Relaxed point defects in Ga3SiN3C (Pm)

Each is one defect in a periodic cell, named by the atoms that it adds and removes. Nearby atoms may have rearranged, and its site needn't be the most stable one. Unless it was free, the lattice is the bulk crystal's, which may come from another functional.

One interstitial N atom (C8Ga24N25Si8, charge +2, atomic moments summing to 0.7 μB), loosely relaxed in r2SCAN:
65
Lattice="-5.1357 6.2956 5.5149 5.1357 6.2956 -5.5149 -5.1346 6.2956 -5.5498" pbc="T T T"
Si 0.025 11.019 -8.304
N -0.581 12.599 -7.556
N -0.581 9.447 -7.534
Ga -2.693 15.745 -7.491
Ga -2.63 12.608 -7.371
Ga -2.639 9.451 -7.344
Ga 2.509 9.452 -7.345
C -3.177 6.321 -5.564
C -3.168 12.587 -5.569
Ga -5.081 6.322 -5.53
Ga 0.063 6.273 -5.462
Ga -5.063 9.452 -5.489
C -3.139 9.455 -5.529
Ga 0.056 9.451 -5.466
C 1.981 9.47 -5.526
Ga -5.074 12.582 -5.518
Ga -4.957 15.741 -5.492
C -2.95 15.75 -5.546
Ga -2.59 7.873 -4.651
Ga -2.585 11.036 -4.653
Ga 2.557 7.888 -4.627
Ga -2.661 14.079 -4.559
N -5.738 7.856 -4.499
N -5.737 11.044 -4.491
N -0.596 11.035 -4.454
N -5.669 14.192 -4.453
N -5.677 17.29 -4.458
N -0.6 7.87 -4.45
Si -5.141 7.889 -2.86
Si 0.005 4.73 -2.796
N 1.767 4.71 -2.771
Si 0.031 7.848 -2.83
N 1.763 7.848 -2.786
N -3.379 7.889 -2.782
Si -5.133 11.002 -2.85
N -3.372 11.024 -2.79
Si 0.034 11.056 -2.833
Si -5.106 14.169 -2.789
N -3.377 4.735 -2.737
N -3.37 14.168 -2.741
N -5.825 9.435 -2.188
Ga -2.531 9.46 -2.053
N -0.577 3.156 -2.013
N -0.579 6.312 -1.996
N -0.505 9.452 -2.022
N -5.711 12.588 -2.029
N -0.578 12.594 -2.008
Ga -2.633 6.327 -1.845
Ga -7.762 12.588 -1.848
Ga -2.629 12.581 -1.841
N -4.114 9.647 -0.307
C -2.919 9.415 -0.072
Ga -5.075 6.331 0.046
C -3.136 6.372 -0.014
C -3.128 12.569 -0.01
Ga -5.94 9.454 0.059
Ga -2.576 4.752 0.892
Ga -2.487 7.803 1.04
Ga -7.808 11.125 0.959
Ga -2.481 11.147 1.033
N -5.793 7.817 1.124
N -5.821 11.106 1.142
N -3.369 4.76 2.73
Si -5.122 7.882 2.716
N -3.366 7.889 2.762

One interstitial C atom (C9Ga24N24Si8, charge +2), loosely relaxed in r2SCAN:
65
Lattice="-5.1357 6.2956 5.5149 5.1357 6.2956 -5.5149 -5.1346 6.2956 -5.5498" pbc="T T T"
Si 0.009 11.017 -8.332
Ga -2.61 9.41 -7.506
N -0.59 9.426 -7.505
Ga -2.61 12.624 -7.508
N -0.59 12.609 -7.506
Ga 2.484 9.43 -7.392
Ga -2.628 15.747 -7.361
C -3.806 11.019 -6.084
C -3.297 9.71 -5.636
C -3.297 12.327 -5.635
Ga -5.049 6.29 -5.459
C -3.115 6.349 -5.521
C 1.95 6.309 -5.496
Ga 0.118 9.431 -5.471
C 2.037 9.439 -5.54
Ga -5.046 15.745 -5.459
C -3.113 15.687 -5.524
Ga 0.035 6.277 -5.365
Ga 2.523 7.862 -4.598
Ga -2.615 7.959 -4.621
Ga -2.616 14.076 -4.623
N -5.721 17.313 -4.455
N -5.75 7.844 -4.425
N -0.636 7.935 -4.421
N -5.789 11.018 -4.401
Ga -2.431 11.018 -4.36
N -0.537 11.018 -4.411
N -5.751 14.192 -4.426
N 1.867 4.722 -2.857
N -3.392 4.723 -2.767
Si -5.128 7.905 -2.799
N -3.382 7.914 -2.805
Si -0.012 7.912 -2.774
N 1.744 7.898 -2.751
Si -5.146 11.019 -2.786
Si -5.128 14.131 -2.801
N -3.382 14.122 -2.806
N -3.385 11.019 -2.719
Si 0.035 11.018 -2.744
Si 0.112 4.722 -2.598
N -0.595 3.064 -1.976
N -0.596 6.379 -1.978
N -5.723 9.452 -2.008
N -0.589 9.469 -1.972
N -5.726 12.585 -2.01
N -0.59 12.567 -1.971
Ga -2.653 6.31 -1.875
Ga -2.661 9.429 -1.78
Ga -7.766 12.583 -1.844
Ga -2.663 12.608 -1.779
Ga -0.189 3.117 0.048
Ga -5.017 6.311 0.044
C -3.097 6.302 -0.023
Ga -0.192 6.326 0.047
C -3.186 9.43 0.018
Ga -5.101 9.464 0.15
Ga -2.576 11.017 0.844
Ga -2.63 4.722 0.93
Ga -2.613 7.878 0.919
Ga -7.694 11.018 0.924
N -5.772 7.806 1.093
N -5.73 11.019 1.23
Si -5.148 7.828 2.74
N -3.368 4.722 2.784
N -3.393 7.841 2.766

One interstitial C atom (C9Ga24N24Si8, charge +4), loosely relaxed in r2SCAN:
65
Lattice="-5.1357 6.2956 5.5149 5.1357 6.2956 -5.5149 -5.1346 6.2956 -5.5498" pbc="T T T"
Si 0.119 11.01 -8.268
N -0.547 9.456 -7.524
N -0.555 12.574 -7.527
Ga 2.551 9.445 -7.355
Ga -2.628 15.745 -7.417
Ga -2.605 9.405 -7.3
Ga -2.62 12.645 -7.248
C -3.057 15.734 -5.564
Ga -4.952 6.322 -5.525
Ga -0.189 6.297 -5.509
Ga -5.065 9.444 -5.486
C -3.147 9.426 -5.508
Ga 0.091 9.445 -5.471
C 2.016 9.387 -5.539
Ga -5.083 12.594 -5.475
C -3.166 12.608 -5.472
Ga -4.984 15.717 -5.513
Ga -2.563 11.012 -4.673
Ga -2.566 7.871 -4.628
Ga 2.582 7.879 -4.573
Ga -2.581 14.166 -4.607
N -5.733 7.81 -4.467
N -5.735 11.011 -4.464
N -0.575 11.015 -4.452
N -5.74 14.222 -4.462
N -0.557 7.868 -4.447
N -5.592 17.324 -4.433
Ga 2.882 4.923 -4.073
Si -5.093 11.015 -2.857
N -3.297 4.719 -2.758
Si 0.019 4.723 -2.785
Si -5.103 7.84 -2.818
N -3.355 7.846 -2.772
Si 0.047 7.831 -2.812
N 1.8 7.823 -2.786
N -3.341 11.014 -2.82
Si 0.047 11.017 -2.828
Si -5.103 14.191 -2.818
N -3.355 14.183 -2.758
N 1.776 4.729 -2.636
Ga -2.562 9.418 -2.055
N -0.548 3.153 -2.015
N -0.554 6.292 -2.015
N -5.684 9.432 -2.035
N -0.56 9.423 -2.007
N -5.678 12.596 -2.04
Ga -2.566 12.609 -2.035
N -0.557 12.609 -2.004
Ga -7.754 12.589 -1.915
Ga -2.59 6.291 -1.837
C -3.266 10.944 -0.221
C -3.203 9.647 -0.097
C -3.222 12.28 -0.115
C -8.171 12.595 -0.06
C -3.11 6.34 -0.016
Ga -5.359 9.432 0.009
Ga -5.035 6.288 0.053
Ga -2.575 4.715 0.891
Ga -2.564 7.885 0.927
Ga -7.733 11.019 0.904
N -5.703 7.863 1.071
N -5.721 11.013 1.089
N -3.355 4.719 2.737
Si -5.085 7.904 2.703
N -3.336 7.911 2.72

One interstitial C atom (C9Ga24N24Si8, charge -2), loosely relaxed in r2SCAN:
65
Lattice="-5.1357 6.2956 5.5149 5.1357 6.2956 -5.5149 -5.1346 6.2956 -5.5498" pbc="T T T"
Si 0.005 10.987 -8.326
N -0.568 9.418 -7.497
N -0.614 12.572 -7.549
Ga 2.476 9.416 -7.377
Ga -2.631 9.453 -7.389
Ga -2.669 12.577 -7.388
Ga -2.764 15.744 -7.427
C -3.131 9.438 -5.56
C -3.175 12.582 -5.558
C -3.15 15.731 -5.56
Ga -5.06 9.416 -5.504
C 1.988 9.441 -5.541
Ga -5.103 12.606 -5.51
Ga -5.094 15.636 -5.483
Ga 0.065 9.445 -5.427
Ga 2.537 7.849 -4.655
Ga -2.617 7.844 -4.646
Ga -2.602 11.014 -4.625
Ga -2.608 14.155 -4.649
N -5.76 7.827 -4.52
N -0.605 7.822 -4.484
N -5.743 10.999 -4.491
N -0.595 11.087 -4.476
N -5.77 14.102 -4.36
N -5.76 17.245 -4.401
Si -5.181 7.826 -2.885
Si -5.14 10.982 -2.854
N -3.389 4.697 -2.792
Si 0.009 4.709 -2.847
N 1.755 4.712 -2.788
N -3.468 7.802 -2.838
Si -0.007 7.765 -2.804
N 1.769 7.819 -2.825
N -3.409 10.956 -2.801
Si 0.036 11.332 -2.845
Si -5.114 14.123 -2.783
N -3.376 14.127 -2.784
N -0.586 3.195 -2.058
N -5.779 9.421 -2.089
N -0.568 12.874 -2.091
N -0.592 6.182 -2.047
N -5.716 12.546 -2.007
Ga -2.641 6.297 -1.887
Ga -2.575 12.494 -1.872
Ga -7.777 12.619 -1.879
Ga -2.691 9.327 -1.806
C -0.767 8.958 -1.723
N -0.71 10.459 -1.669
C -3.131 6.311 -0.058
C -8.326 12.579 -0.066
C -3.12 12.567 -0.053
Ga -5.059 6.336 -0.022
C -3.271 9.443 -0.001
Ga -5.16 9.461 -0.013
Ga 0.012 12.467 -0.038
Ga -5.045 12.565 0.005
Ga -2.588 4.733 0.855
Ga -2.597 7.892 0.868
Ga -7.758 11.018 0.855
Ga -2.589 10.982 0.86
N -5.754 7.899 1.018
N -5.768 11.034 1.044
Si -5.107 7.997 2.644
N -3.354 4.796 2.673
N -3.361 7.913 2.719

One interstitial C atom (C9Ga24N24Si8, charge -4), loosely relaxed in r2SCAN:
65
Lattice="-5.1357 6.2956 5.5149 5.1357 6.2956 -5.5149 -5.1346 6.2956 -5.5498" pbc="T T T"
Si 0.013 10.905 -8.374
N -0.657 12.297 -7.627
N -0.56 9.382 -7.53
Ga -2.617 9.447 -7.376
Ga -2.62 12.564 -7.427
Ga -2.67 15.802 -7.426
Ga 2.5 9.452 -7.343
C -3.178 12.634 -5.611
C -3.075 15.759 -5.56
Ga 0.112 6.236 -5.48
C -3.154 6.311 -5.537
C 2.051 6.306 -5.534
C -3.104 9.465 -5.532
C 1.988 9.454 -5.51
Ga -5.076 6.296 -5.411
Ga -5.037 9.44 -5.389
Ga 0.057 9.474 -5.358
Ga -4.973 15.604 -5.366
Ga -2.57 11.089 -4.663
Ga -2.552 14.166 -4.654
Ga -2.577 7.876 -4.601
Ga 2.583 7.884 -4.595
N -0.575 11.206 -4.572
N -0.577 7.771 -4.483
N -5.745 11.085 -4.548
N -5.712 17.216 -4.509
N -5.725 7.876 -4.332
N -5.732 14.09 -4.338
Si 0.024 4.639 -2.866
Si -5.173 11.162 -2.895
N -3.45 11.165 -2.869
Si 0.016 11.162 -2.892
N -3.366 4.685 -2.811
N 1.773 4.674 -2.81
Si 0.008 7.839 -2.786
N -3.386 7.865 -2.807
N 1.784 7.872 -2.799
Si -5.106 14.145 -2.756
N -3.357 14.185 -2.778
Si -5.152 7.878 -2.533
C -0.768 9.642 -2.413
N -0.568 6.108 -2.103
N -5.808 9.749 -2.124
N -0.563 3.138 -1.981
Ga -2.67 9.526 -1.966
N -5.722 12.65 -1.977
N -0.56 12.705 -1.995
Ga -2.597 6.322 -1.888
Ga -7.783 12.639 -1.855
Ga -2.608 12.606 -1.857
N -0.575 8.575 -1.355
Ga -5.069 6.506 -0.181
Ga -5.11 9.297 -0.157
C -3.124 6.329 -0.069
Ga 0.031 6.339 -0.061
C -3.183 9.471 -0.105
Ga -2.561 7.918 0.814
Ga -2.576 10.979 0.846
Ga -2.6 4.773 0.86
Ga -7.676 11.028 0.866
N -5.699 10.94 1.011
N -5.754 7.894 1.158
N -3.356 4.829 2.7
Si -5.11 7.91 2.731
N -3.358 7.908 2.73

One interstitial C atom (C9Ga24N24Si8, charge +1, atomic moments summing to 0.6 μB), loosely relaxed in r2SCAN:
65
Lattice="-5.1357 6.2956 5.5149 5.1357 6.2956 -5.5149 -5.1346 6.2956 -5.5498" pbc="T T T"
Si 0.028 11.018 -8.34
Ga -2.585 9.413 -7.487
N -0.553 9.432 -7.52
Ga -2.585 12.623 -7.487
N -0.554 12.604 -7.521
Ga 2.497 9.426 -7.393
Ga -2.635 15.743 -7.361
C -3.927 11.018 -6.13
C -3.3 9.688 -5.67
C -3.301 12.348 -5.67
Ga -5.044 6.294 -5.46
C -3.11 6.343 -5.518
C 1.954 6.308 -5.508
Ga 0.113 9.434 -5.474
C 2.034 9.441 -5.542
Ga -5.043 15.742 -5.46
C -3.11 15.693 -5.521
Ga 0.036 6.275 -5.347
Ga -2.645 14.052 -4.65
Ga 2.521 7.862 -4.6
Ga -2.644 7.984 -4.649
N -5.708 17.313 -4.464
N -5.757 7.843 -4.418
N -0.647 7.942 -4.424
Ga -2.472 11.018 -4.428
N -0.558 11.018 -4.413
N -5.758 14.192 -4.419
N -5.829 11.018 -4.344
N 1.914 4.723 -2.878
N -3.374 4.723 -2.769
Si -5.121 7.897 -2.797
N -3.377 7.912 -2.807
Si -0.015 7.915 -2.775
N 1.741 7.9 -2.763
Si -5.15 11.018 -2.764
Si -5.122 14.138 -2.798
N -3.378 14.123 -2.808
N -3.388 11.018 -2.737
Si 0.019 11.018 -2.75
Si 0.17 4.723 -2.52
N -0.595 3.042 -1.967
N -0.597 6.404 -1.968
N -5.721 9.443 -1.987
N -0.594 9.473 -1.971
N -5.722 12.592 -1.988
N -0.594 12.562 -1.971
Ga -2.641 6.314 -1.875
Ga -2.664 9.433 -1.794
Ga -7.771 12.588 -1.844
Ga -2.664 12.604 -1.794
Ga -5.025 6.307 0.041
C -3.104 6.299 -0.024
C -3.183 9.431 0.007
Ga -0.168 3.137 0.077
Ga -0.169 6.307 0.077
Ga -5.1 9.465 0.168
Ga -2.566 11.017 0.838
Ga -2.644 4.722 0.938
Ga -2.615 7.879 0.917
Ga -7.673 11.017 0.931
N -5.784 7.799 1.091
N -5.709 11.019 1.268
Si -5.151 7.825 2.74
N -3.384 4.723 2.788
N -3.396 7.839 2.755

One interstitial C atom (C9Ga24N24Si8, charge +3, atomic moments summing to 0.6 μB), loosely relaxed in r2SCAN:
65
Lattice="-5.1357 6.2956 5.5149 5.1357 6.2956 -5.5149 -5.1346 6.2956 -5.5498" pbc="T T T"
Si 0.105 11.008 -8.277
N -0.542 9.451 -7.526
N -0.554 12.577 -7.53
Ga -2.628 15.749 -7.406
Ga -2.603 9.415 -7.325
Ga 2.549 9.44 -7.346
Ga -2.626 12.64 -7.258
C -3.078 15.738 -5.56
Ga -4.946 6.319 -5.518
Ga -0.162 6.296 -5.513
Ga -5.049 9.447 -5.484
C -3.131 9.429 -5.526
Ga 0.105 9.438 -5.463
C 2.032 9.367 -5.521
Ga -5.076 12.59 -5.469
C -3.157 12.605 -5.477
Ga -5.002 15.72 -5.506
Ga -2.551 11.01 -4.676
Ga 2.595 7.831 -4.563
Ga -2.562 7.874 -4.633
Ga -2.577 14.171 -4.615
N -5.704 7.827 -4.468
N -5.729 11.009 -4.46
N -0.566 11.013 -4.451
N -5.721 14.206 -4.456
N -0.56 7.869 -4.439
N -5.614 17.325 -4.438
Ga 2.845 5.024 -4.143
N -3.306 4.716 -2.752
Si 0.023 4.722 -2.793
Si -5.095 7.844 -2.821
N -3.348 7.838 -2.785
Si 0.043 7.839 -2.805
N 1.791 7.838 -2.765
Si -5.086 11.011 -2.847
N -3.332 11.006 -2.84
Si 0.039 11.014 -2.819
Si -5.095 14.186 -2.82
N -3.348 14.183 -2.764
N 1.779 4.73 -2.663
N -0.547 3.153 -2.011
N -0.555 6.29 -2.016
N -5.687 9.43 -2.042
Ga -2.593 9.411 -2.014
N -0.573 9.426 -2
N -5.678 12.595 -2.044
Ga -2.586 12.602 -2.014
N -0.566 12.604 -1.996
Ga -7.754 12.589 -1.912
Ga -2.595 6.292 -1.829
C -3.381 10.938 -0.272
C -3.208 9.611 -0.082
C -3.248 12.301 -0.121
C -8.166 12.59 -0.056
C -3.096 6.353 0
Ga -5.274 9.419 -0.001
Ga -5.024 6.294 0.06
Ga -2.573 4.712 0.893
Ga -2.554 7.935 0.928
Ga -7.725 11.012 0.906
N -5.709 7.861 1.08
N -5.727 11.004 1.089
N -3.361 4.719 2.74
Si -5.087 7.898 2.708
N -3.342 7.9 2.734

One interstitial Ga atom (C8Ga25N24Si8, charge +3), loosely relaxed in r2SCAN:
65
Lattice="-5.1357 6.2956 5.5149 5.1357 6.2956 -5.5149 -5.1346 6.2956 -5.5498" pbc="T T T"
Si 0.015 11.018 -8.323
N -0.564 9.424 -7.504
N -0.565 12.612 -7.504
Ga -2.519 9.23 -7.421
Ga 2.471 9.45 -7.358
Ga -2.521 12.804 -7.421
Ga -2.649 15.777 -7.35
Ga -3.78 11.017 -6.353
Ga -5.08 6.276 -5.466
C -3.163 6.315 -5.529
Ga 0.034 6.308 -5.47
C 1.953 6.294 -5.474
C 2.038 9.444 -5.518
C -3.174 9.454 -5.535
C -3.176 12.582 -5.535
C -3.162 15.72 -5.529
Ga -5.079 15.761 -5.465
Ga -5.273 9.327 -5.394
Ga 0.115 9.435 -5.442
Ga -5.273 12.71 -5.395
Ga -2.604 7.847 -4.576
Ga 2.505 7.863 -4.594
Ga -2.604 14.189 -4.576
N -5.768 7.812 -4.392
N -0.629 7.902 -4.434
N -5.731 11.018 -4.422
Ga -2.457 11.018 -4.389
N -0.555 11.018 -4.412
N -5.768 14.224 -4.392
N -5.76 17.314 -4.424
Si -0.085 4.722 -2.896
N -3.39 4.722 -2.769
Si -5.099 7.889 -2.782
N -3.365 7.891 -2.758
Si -0.011 7.891 -2.797
N 1.738 7.925 -2.758
Si -5.113 11.018 -2.781
Si 0.033 11.018 -2.757
Si -5.1 14.147 -2.782
N -3.366 14.144 -2.758
N 1.694 4.723 -2.685
N -3.365 11.018 -2.711
N -0.609 3.148 -2.037
N -0.608 6.297 -2.036
N -5.717 9.447 -2.008
N -0.592 9.452 -1.983
N -5.717 12.589 -2.008
N -0.592 12.584 -1.984
Ga -2.664 6.291 -1.843
Ga -2.638 9.432 -1.771
Ga -7.784 12.553 -1.834
Ga -2.638 12.604 -1.77
C -3.098 6.296 -0.003
Ga -5.102 9.433 0.045
C -3.183 9.445 0.04
Ga -5.021 6.305 0.072
Ga -2.608 4.722 0.928
Ga -2.63 7.877 0.921
Ga -7.772 11.018 0.883
Ga -2.587 11.017 0.882
N -5.785 11.018 1.019
N -5.766 7.839 1.08
Si -5.146 7.85 2.717
N -3.368 4.722 2.767
N -3.397 7.815 2.757

One interstitial Ga atom (C8Ga25N24Si8, charge +1), loosely relaxed in r2SCAN:
65
Lattice="-5.1357 6.2956 5.5149 5.1357 6.2956 -5.5149 -5.1346 6.2956 -5.5498" pbc="T T T"
Si -0.042 11.014 -8.411
N -0.69 9.46 -7.868
N -0.618 12.562 -7.506
Ga -2.683 9.451 -7.436
Ga -2.656 12.595 -7.363
Ga -2.688 15.75 -7.331
Ga 0.997 9.281 -5.912
C -3.194 12.629 -5.559
Ga -5.093 6.294 -5.517
C 1.885 6.382 -5.49
C -3.088 9.45 -5.493
Ga -5.099 12.601 -5.502
C -3.191 15.748 -5.509
Ga -5.119 15.751 -5.465
Ga -0.042 6.36 -5.419
Ga -0.024 12.534 -5.433
Ga -1.061 9.432 -5.103
Ga -2.613 14.173 -4.644
Ga -2.828 7.755 -4.502
Ga 2.655 7.819 -4.514
Ga -2.812 11.14 -4.509
N -5.785 14.127 -4.531
N -5.787 17.377 -4.531
N -5.651 7.805 -4.351
N -5.665 11.091 -4.354
N -0.829 7.718 -4.2
N -0.796 11.148 -4.239
Si -5.184 14.195 -2.9
N -3.411 4.734 -2.788
Si 0.034 4.746 -2.834
N 1.763 4.761 -2.761
N -3.418 14.191 -2.771
Si -0.034 7.847 -2.701
Si -5.144 7.854 -2.711
N -3.415 7.872 -2.661
N 1.723 7.894 -2.747
N -3.414 11.041 -2.667
Si -0.029 11.046 -2.717
Si -5.147 11.051 -2.719
N -0.464 3.156 -2.162
Ga -2.429 3.18 -2.094
N -5.76 9.453 -1.971
N -5.755 12.64 -1.995
N -0.6 6.242 -1.923
N -0.611 9.452 -1.94
Ga -7.792 12.605 -1.865
N -0.608 12.651 -1.942
Ga -2.675 6.265 -1.789
Ga -2.661 9.457 -1.779
Ga -2.679 12.645 -1.793
C -2.302 3.152 -0.107
C -8.327 12.572 -0.061
C -3.24 6.244 0.024
C -3.182 9.459 0.034
Ga -0.156 3.154 0.102
Ga -5.105 9.45 0.074
Ga -2.637 7.854 0.896
Ga -7.75 11.031 0.865
Ga -2.639 11.058 0.899
Ga -2.517 4.773 0.968
N -5.768 7.856 1.066
N -5.769 11.039 1.072
Si -5.106 7.861 2.675
N -3.377 7.852 2.75
N -3.411 4.712 2.758

One interstitial Ga atom (C8Ga25N24Si8, charge +2, atomic moments summing to 0.7 μB), loosely relaxed in r2SCAN:
65
Lattice="-5.1357 6.2956 5.5149 5.1357 6.2956 -5.5149 -5.1346 6.2956 -5.5498" pbc="T T T"
Si 0.019 11.019 -8.323
N -0.558 9.432 -7.505
N -0.558 12.605 -7.505
Ga -2.538 9.266 -7.419
Ga 2.476 9.432 -7.366
Ga -2.538 12.769 -7.418
Ga -2.645 15.769 -7.348
Ga -3.917 11.019 -6.351
Ga -5.069 6.278 -5.463
C -3.15 6.311 -5.521
C 1.963 6.293 -5.48
Ga 0.116 9.445 -5.46
C 2.044 9.445 -5.521
C -3.173 9.457 -5.538
C -3.174 12.579 -5.538
C -3.149 15.725 -5.522
Ga -5.069 15.759 -5.463
Ga 0.044 6.301 -5.444
Ga -2.597 7.866 -4.594
Ga 2.509 7.861 -4.591
Ga -2.597 14.17 -4.594
N -0.615 7.914 -4.455
N -5.77 7.812 -4.391
N -5.757 11.018 -4.367
Ga -2.477 11.018 -4.429
N -0.557 11.017 -4.419
N -5.771 14.225 -4.392
N -5.743 17.314 -4.43
N -3.384 4.723 -2.762
Si -0.057 4.722 -2.808
Si -5.105 7.889 -2.783
N -3.373 7.901 -2.768
Si -0.014 7.914 -2.81
N 1.74 7.926 -2.758
Si -5.118 11.018 -2.759
Si 0.026 11.018 -2.762
Si -5.105 14.147 -2.783
N -3.373 14.136 -2.769
N 1.762 4.721 -2.726
N -3.367 11.018 -2.716
N -0.638 3.056 -2.064
N -0.639 6.387 -2.065
N -5.715 9.441 -1.988
N -0.592 9.466 -1.987
N -5.716 12.596 -1.989
N -0.593 12.57 -1.987
Ga -2.66 6.31 -1.851
Ga -2.641 9.439 -1.779
Ga -7.781 12.561 -1.832
Ga -2.643 12.598 -1.779
C -3.092 6.295 -0.005
C -3.173 9.447 0.035
Ga -0.145 3.042 0.136
Ga -5.02 6.294 0.056
Ga -0.146 6.403 0.136
Ga -5.091 9.438 0.071
Ga -2.606 4.722 0.938
Ga -2.628 7.879 0.924
Ga -7.749 11.018 0.899
Ga -2.582 11.018 0.901
N -5.75 7.826 1.061
N -5.765 11.017 1.082
Si -5.15 7.825 2.705
N -3.374 4.722 2.776
N -3.396 7.813 2.758

One interstitial Si atom (C8Ga24N24Si9, charge +4), loosely relaxed in r2SCAN:
65
Lattice="-5.1357 6.2956 5.5149 5.1357 6.2956 -5.5149 -5.1346 6.2956 -5.5498" pbc="T T T"
Si 0.03 11.006 -8.294
N -0.599 9.444 -7.523
N -0.601 12.567 -7.522
Ga 2.494 9.484 -7.352
Ga -2.682 15.725 -7.411
Ga -2.644 9.422 -7.296
Ga -2.645 12.589 -7.294
C -3.092 15.732 -5.566
Ga -5.009 6.293 -5.477
Ga -0.189 6.337 -5.475
Ga -5.113 9.421 -5.487
C -3.193 9.429 -5.48
Ga 0.063 9.438 -5.473
C 1.985 9.399 -5.53
Ga -5.111 12.587 -5.487
C -3.191 12.581 -5.477
Ga -5.01 15.717 -5.479
Ga -2.565 11.004 -4.684
Ga -2.615 7.852 -4.636
Ga 2.531 7.86 -4.582
Ga -2.614 14.161 -4.637
N -5.773 7.814 -4.468
N -5.773 11.004 -4.487
N -5.771 14.195 -4.469
N -0.608 7.879 -4.429
N -0.617 11.004 -4.436
N -5.691 17.3 -4.442
Si -5.257 11.006 -2.867
N -3.372 4.711 -2.779
Si 0.009 4.709 -2.786
Si -5.157 7.821 -2.828
N -3.408 7.777 -2.803
Si 0.04 7.811 -2.809
N 1.776 7.812 -2.771
Si 0.013 11.005 -2.82
Si -5.156 14.19 -2.83
N -3.407 14.235 -2.804
N 1.761 4.71 -2.692
N -3.473 11.006 -2.572
N -5.754 12.594 -2.052
N -0.584 3.144 -2.015
N -0.585 6.275 -2.016
N -5.752 9.416 -2.047
N -0.559 9.394 -2.005
N -0.558 12.617 -2.004
Ga -2.488 9.142 -1.945
Ga -7.819 12.584 -1.898
Ga -2.489 12.87 -1.943
Ga -2.641 6.233 -1.835
Si -3.516 11.006 -0.851
C -3.185 9.502 -0.069
C -3.188 12.51 -0.068
C -8.225 12.576 -0.052
Ga -5.071 6.275 0.042
C -3.149 6.314 -0.013
Ga -5.319 9.377 0.043
Ga -2.631 4.708 0.887
Ga -2.602 7.856 0.932
Ga -7.753 11.006 0.899
N -5.743 7.835 1.085
N -5.733 11.005 1.083
Ga -2.442 11.006 1.197
N -3.396 4.71 2.739
Si -5.096 7.903 2.706
N -3.361 7.904 2.742

N in place of one Ga atom (C8Ga23N25Si8, charge +2), loosely relaxed in r2SCAN:
64
Lattice="-5.1357 6.2956 5.5149 5.1357 6.2956 -5.5149 -5.1346 6.2956 -5.5498" pbc="T T T"
Si 0.023 11.048 -8.315
Ga -2.594 9.447 -7.5
N -0.592 9.455 -7.527
N -0.592 12.576 -7.524
Ga 2.472 9.456 -7.356
Ga -2.623 12.601 -7.347
Ga -2.623 15.73 -7.348
C 2.046 6.29 -5.511
C -3.144 6.624 -5.499
C -3.146 9.113 -5.499
C 2.049 9.45 -5.511
C -3.123 12.508 -5.511
Ga -5.059 12.591 -5.494
Ga -5.058 15.74 -5.493
C -3.122 15.824 -5.512
Ga 0.11 6.337 -5.411
Ga 4.962 6.313 -5.441
N -3.047 7.871 -5.393
Ga 0.113 9.403 -5.409
Ga 2.51 7.869 -4.559
Ga -2.593 14.166 -4.619
Ga -2.563 10.949 -4.55
N -5.717 14.166 -4.459
N -5.741 7.869 -4.414
N -0.5 7.87 -4.44
N -5.705 11.013 -4.448
N -0.604 10.985 -4.407
N -5.705 17.319 -4.448
N -3.366 4.756 -2.771
Si 0.009 4.752 -2.765
Si -5.073 7.87 -2.766
Si 0.012 7.871 -2.819
Si -5.114 10.987 -2.799
N -3.367 10.984 -2.772
Si 0.009 10.988 -2.766
Si -5.114 14.166 -2.823
N -3.375 14.165 -2.763
N 1.763 4.716 -2.708
N -3.407 7.87 -2.662
N 1.786 7.87 -2.712
N -0.558 3.149 -1.967
N -0.569 6.298 -1.975
N -0.569 9.444 -1.973
N -5.727 9.459 -2.007
Ga -7.73 12.589 -1.984
N -5.728 12.582 -2.015
N -0.558 12.591 -1.969
Ga -2.647 6.348 -1.821
Ga -2.647 9.392 -1.821
Ga -2.664 12.579 -1.841
C -3.148 6.284 0.023
C -3.146 9.456 0.023
Ga -0.178 3.13 0.075
Ga -5.071 6.286 0.064
Ga -5.07 9.456 0.065
Ga -2.593 4.732 0.92
Ga -2.579 7.87 0.872
Ga -2.593 11.009 0.919
Ga -7.698 11.086 0.966
N -5.739 7.871 1.106
N -5.74 11.051 1.109
Si -5.119 7.87 2.722
N -3.373 4.729 2.807
N -3.363 7.87 2.777

N in place of one Ga atom (C8Ga23N25Si8, charge -2), loosely relaxed in r2SCAN:
64
Lattice="-5.1357 6.2956 5.5149 5.1357 6.2956 -5.5149 -5.1346 6.2956 -5.5498" pbc="T T T"
Si 0.001 10.842 -8.307
N -0.564 12.407 -7.624
Ga -2.677 9.42 -7.362
N -0.592 9.356 -7.44
Ga -2.605 12.584 -7.4
Ga 2.517 9.383 -7.325
C -3.116 12.593 -5.559
Ga 0.126 6.287 -5.467
C 2.049 6.296 -5.508
C -3.156 9.382 -5.515
Ga 0.094 9.423 -5.475
C 2 9.435 -5.513
Ga -5.051 12.607 -5.458
Ga -5.118 15.775 -5.494
C -3.195 15.795 -5.547
C -3.315 6.297 -5.437
Ga -5.094 9.428 -5.31
N -4.542 6.41 -4.981
Ga 2.586 7.879 -4.571
Ga -2.609 11.008 -4.608
Ga -2.604 14.196 -4.635
Ga -2.448 7.886 -4.546
N -0.619 10.971 -4.517
N -0.534 7.85 -4.413
N -5.741 11.112 -4.408
N -5.741 14.143 -4.443
N -5.815 17.05 -4.311
N -5.937 8.319 -4.045
Si -4.92 7.179 -3.396
Si -0.04 11.041 -2.859
Si 0.021 4.712 -2.76
N -3.343 7.745 -2.818
Si 0.033 7.879 -2.756
N -3.413 11.037 -2.775
N -3.39 14.145 -2.781
Si -5.146 14.164 -2.796
N -3.372 4.652 -2.736
N 1.755 4.705 -2.739
N 1.759 7.88 -2.705
Si -5.189 11.103 -2.722
N -0.643 12.591 -2.292
N -0.59 3.133 -2.029
N -0.57 6.292 -1.955
N -0.627 9.44 -2.031
N -5.781 12.711 -1.955
Ga -2.784 9.403 -1.867
Ga -7.707 9.496 -1.851
Ga -2.626 6.243 -1.795
Ga -7.931 12.574 -1.85
Ga -2.564 12.575 -1.833
N -5.852 9.936 -1.705
Ga -5.101 6.305 -0.005
C -3.174 6.289 0.009
C -3.167 9.433 -0.013
Ga -5.094 9.521 -0.005
Ga -2.589 4.719 0.919
Ga -2.599 7.87 0.901
Ga -2.533 10.995 0.894
N -5.75 7.931 0.993
Ga -7.678 10.973 0.998
N -5.733 11.069 1.141
N -3.433 4.712 2.734
Si -5.166 7.844 2.652
N -3.413 7.873 2.745
